Relaxed crystal structures

Ti8Rh7Al15 (Imm2), relaxed in r2SCAN:
{"group": "Imm2", "cell": {"a": 8.579, "b": 8.611, "c": 12.149}, "sites": [["Ti", "2a", 0, 0, 0], ["Ti", "2a", 0, 0, 0.4258], ["Ti", "4c", 0.2435, 0, 0.5972], ["Ti", "8e", 0.214, 0.2125, 0.2218], ["Rh", "2a", 0, 0, 0.7167], ["Rh", "2b", 0, 0.5, 0.2151], ["Rh", "2b", 0, 0.5, 0.7173], ["Rh", "8e", 0.2501, 0.2483, 0.4679], ["Al", "2a", 0, 0, 0.2134], ["Al", "4c", 0.2438, 0, 0.8395], ["Al", "4c", 0.3067, 0, 0.0636], ["Al", "4c", 0.311, 0, 0.3721], ["Al", "4d", 0, 0.2424, 0.8395], ["Al", "4d", 0, 0.2439, 0.596], ["Al", "4d", 0, 0.3027, 0.0648], ["Al", "4d", 0, 0.3115, 0.3727]]}

Ti6Rh7Al16 (Fm-3m), relaxed in PBEsol:
{"group": "Fm-3m", "cell": {"a": 12.013}, "sites": [["Ti", "24e", 0.3211, 0, 0], ["Rh", "4a", 0, 0, 0], ["Rh", "24d", 0, 0.25, 0.25], ["Al", "32f", 0.1199, 0.1199, 0.1199], ["Al", "32f", 0.3417, 0.3417, 0.3417]]}

LaRhAl (Pnma), relaxed in r2SCAN:
{"group": "Pnma", "cell": {"a": 7.27, "b": 4.284, "c": 16.17}, "sites": [["La", "4c", 0.0168, 0.25, 0.2189], ["La", "4c", 0.1551, 0.25, 0.4395], ["Rh", "4c", 0.2111, 0.25, 0.0746], ["Rh", "4c", 0.2791, 0.25, 0.8221], ["Al", "4c", 0.0067, 0.25, 0.9411], ["Al", "4c", 0.157, 0.25, 0.6471]]}

Y2Rh3Al9 (Cmcm), relaxed in r2SCAN:
{"group": "Cmcm", "cell": {"a": 12.96, "b": 7.582, "c": 9.431}, "sites": [["Y", "8g", 0.161, 0.1669, 0.25], ["Rh", "4a", 0, 0, 0], ["Rh", "8e", 0.3279, 0, 0], ["Al", "4c", 0, 0.8701, 0.25], ["Al", "8f", 0, 0.3332, 0.0463], ["Al", "8g", 0.1047, 0.5553, 0.25], ["Al", "16h", 0.1671, 0.1684, 0.5742]]}
